Relaxed surfaces of TmMoO4Cl (C2/m)

Miller indices refer to the conventional cell with roughly a = 10.2 Å, b = 7.2 Å, c = 6.9 Å, beta = 107.5°. A slab's termination, or an adsorbate's site, needn't be the most stable one. Unless it was free, the lattice is the bulk crystal's, which may come from another functional.

A (001) slab with CO added as an adsorbate (1 C, 4 Cl, 4 Mo, 17 O and 4 Tm atoms), relaxed in r2SCAN with the first 21 atoms held:
30
Lattice="6.1888 0 0 -2.0862 5.8265 0 0 0 28.6834" pbc="T T F"
O 4.498 1.191 6.503
Mo 4.361 1.287 8.171
Cl -0.779 4.906 8.281
O 2.932 2.293 8.551
O -0.253 1.862 8.9
O 2.264 5.437 8.9
Tm 1.236 3.487 9.332
Tm 6.173 0.011 10.498
O 1.502 1.634 10.92
O 3.071 3.862 10.92
O 4.392 1.265 11.107
Cl -0.004 4.36 11.45
Mo 3.032 2.223 11.644
O 6.12 0.048 12.805
O 2.981 2.259 13.378
Mo 6.069 0.084 14.539
Cl 0.83 3.773 14.734
O 4.709 1.042 15.076
O 1.411 0.673 15.264
O 3.945 4.271 15.264
Tm 2.928 2.296 15.685
Tm -0.411 4.651 16.888
O 3.159 0.453 17.294
O 4.752 2.702 17.293
O 6.138 0.038 17.581
Cl 1.657 3.195 17.899
Mo 4.729 1.031 18.009
C -0.46 4.725 19.538
O 4.625 1.105 19.691
O -0.497 4.777 20.658

A (001) slab with CO added as an adsorbate (1 C, 4 Cl, 4 Mo, 17 O and 4 Tm atoms), relaxed in r2SCAN with the first 21 atoms held:
30
Lattice="6.1888 0 0 -2.0862 5.8265 0 0 0 28.6834" pbc="T T F"
O 4.498 1.191 6.503
Mo 4.361 1.287 8.171
Cl -0.779 4.906 8.281
O 2.932 2.293 8.551
O -0.253 1.862 8.9
O 2.264 5.437 8.9
Tm 1.236 3.487 9.332
Tm 6.173 0.011 10.498
O 1.502 1.634 10.92
O 3.071 3.862 10.92
O 4.392 1.265 11.107
Cl -0.004 4.36 11.45
Mo 3.032 2.223 11.644
O 6.12 0.048 12.805
O 2.981 2.259 13.378
Mo 6.069 0.084 14.539
Cl 0.83 3.773 14.734
O 4.709 1.042 15.076
O 1.411 0.673 15.264
O 3.945 4.271 15.264
Tm 2.928 2.296 15.685
Tm -0.409 4.645 16.877
O 3.159 0.444 17.295
O 4.749 2.701 17.292
O 6.142 0.033 17.565
Cl 1.644 3.2 17.887
Mo 4.734 1.025 18.004
O -0.539 4.712 19.535
O 4.645 1.091 19.685
C -0.698 4.784 20.653

A (001) slab with H2O added as an adsorbate (4 Cl, 2 H, 4 Mo, 17 O and 4 Tm atoms), relaxed in r2SCAN with the first 21 atoms held:
31
Lattice="6.1888 0 0 -2.0862 5.8265 0 0 0 28.6834" pbc="T T F"
O 4.498 1.191 6.503
Mo 4.361 1.287 8.171
Cl -0.779 4.906 8.281
O 2.932 2.293 8.551
O -0.253 1.862 8.9
O 2.264 5.437 8.9
Tm 1.236 3.487 9.332
Tm 6.173 0.011 10.498
O 1.502 1.634 10.92
O 3.071 3.862 10.92
O 4.392 1.265 11.107
Cl -0.004 4.36 11.45
Mo 3.032 2.223 11.644
O 6.12 0.048 12.805
O 2.981 2.259 13.378
Mo 6.069 0.084 14.539
Cl 0.83 3.773 14.734
O 4.709 1.042 15.076
O 1.411 0.673 15.264
O 3.945 4.271 15.264
Tm 2.928 2.296 15.685
Tm -0.405 4.66 16.914
O 4.758 2.694 17.249
O 3.16 0.467 17.304
O 6.12 0.041 17.571
Cl 1.682 3.198 17.913
Mo 4.729 1.05 17.998
O -0.544 4.624 19.28
H -1.408 4.875 19.626
O 4.69 1.18 19.69
H -0.253 3.844 19.765

A (001) slab with H2O added as an adsorbate (4 Cl, 2 H, 4 Mo, 17 O and 4 Tm atoms), relaxed in r2SCAN with the first 21 atoms held:
31
Lattice="6.1888 0 0 -2.0862 5.8265 0 0 0 28.6834" pbc="T T F"
O 4.498 1.191 6.503
Mo 4.361 1.287 8.171
Cl -0.779 4.906 8.281
O 2.932 2.293 8.551
O -0.253 1.862 8.9
O 2.264 5.437 8.9
Tm 1.236 3.487 9.332
Tm 6.173 0.011 10.498
O 1.502 1.634 10.92
O 3.071 3.862 10.92
O 4.392 1.265 11.107
Cl -0.004 4.36 11.45
Mo 3.032 2.223 11.644
O 6.12 0.048 12.805
O 2.981 2.259 13.378
Mo 6.069 0.084 14.539
Cl 0.83 3.773 14.734
O 4.709 1.042 15.076
O 1.411 0.673 15.264
O 3.945 4.271 15.264
Tm 2.928 2.296 15.685
Tm -0.469 4.661 16.856
O 3.164 0.504 17.175
O 4.717 2.704 17.413
O 3.994 5.808 17.718
Cl 1.721 3.417 17.846
Mo 4.655 0.999 18.137
H 0.887 2.227 19.379
O 4.057 0.719 19.699
O -0.011 2.017 19.683
H 0.05 1.429 20.443

A (001) slab (4 Cl, 4 Mo, 16 O and 4 Tm atoms), relaxed in HSE06+D4 with the first 21 atoms held:
28
Lattice="6.1888 0 0 -2.0862 5.8265 0 0 0 28.6834" pbc="T T F"
O 4.498 1.191 6.503
Mo 4.361 1.287 8.171
Cl -0.779 4.906 8.281
O 2.932 2.293 8.551
O -0.253 1.862 8.9
O 2.264 5.437 8.9
Tm 1.236 3.487 9.332
Tm 6.173 0.011 10.498
O 1.502 1.634 10.92
O 3.071 3.862 10.92
O 4.392 1.265 11.107
Cl -0.004 4.36 11.45
Mo 3.032 2.223 11.644
O 6.12 0.048 12.805
O 2.981 2.259 13.378
Mo 6.069 0.084 14.539
Cl 0.83 3.773 14.734
O 4.709 1.042 15.076
O 1.411 0.673 15.264
O 3.945 4.271 15.264
Tm 2.928 2.296 15.685
Tm -0.409 4.646 16.85
O 3.182 0.44 17.271
O 4.761 2.682 17.271
O 6.164 0.017 17.616
Cl 1.603 3.229 17.881
Mo 4.746 1.016 17.992
O 4.608 1.113 19.646

A (001) slab with CO added as an adsorbate (1 C, 4 Cl, 4 Mo, 17 O and 4 Tm atoms), relaxed in HSE06+D4 with the first 21 atoms held:
30
Lattice="6.1888 0 0 -2.0862 5.8265 0 0 0 28.6834" pbc="T T F"
O 4.498 1.191 6.503
Mo 4.361 1.287 8.171
Cl -0.779 4.906 8.281
O 2.932 2.293 8.551
O -0.253 1.862 8.9
O 2.264 5.437 8.9
Tm 1.236 3.487 9.332
Tm 6.173 0.011 10.498
O 1.502 1.634 10.92
O 3.071 3.862 10.92
O 4.392 1.265 11.107
Cl -0.004 4.36 11.45
Mo 3.032 2.223 11.644
O 6.12 0.048 12.805
O 2.981 2.259 13.378
Mo 6.069 0.084 14.539
Cl 0.83 3.773 14.734
O 4.709 1.042 15.076
O 1.411 0.673 15.264
O 3.945 4.271 15.264
Tm 2.928 2.296 15.685
Tm -0.41 4.648 16.882
O 3.175 0.444 17.286
O 4.758 2.69 17.288
O 6.132 0.041 17.569
Cl 1.658 3.193 17.883
Mo 4.733 1.026 17.99
C -0.495 4.719 19.547
O 4.63 1.097 19.658
O -0.571 4.783 20.658

A (001) slab with H2O added as an adsorbate (4 Cl, 2 H, 4 Mo, 17 O and 4 Tm atoms), relaxed in HSE06+D4 with the first 21 atoms held:
31
Lattice="6.1888 0 0 -2.0862 5.8265 0 0 0 28.6834" pbc="T T F"
O 4.498 1.191 6.503
Mo 4.361 1.287 8.171
Cl -0.779 4.906 8.281
O 2.932 2.293 8.551
O -0.253 1.862 8.9
O 2.264 5.437 8.9
Tm 1.236 3.487 9.332
Tm 6.173 0.011 10.498
O 1.502 1.634 10.92
O 3.071 3.862 10.92
O 4.392 1.265 11.107
Cl -0.004 4.36 11.45
Mo 3.032 2.223 11.644
O 6.12 0.048 12.805
O 2.981 2.259 13.378
Mo 6.069 0.084 14.539
Cl 0.83 3.773 14.734
O 4.709 1.042 15.076
O 1.411 0.673 15.264
O 3.945 4.271 15.264
Tm 2.928 2.296 15.685
Tm -0.405 4.66 16.91
O 4.763 2.682 17.247
O 3.174 0.463 17.302
O 6.115 0.047 17.562
Cl 1.682 3.191 17.902
Mo 4.733 1.047 17.982
O -0.549 4.621 19.278
H -1.397 4.904 19.631
O 4.695 1.174 19.66
H -0.275 3.84 19.766
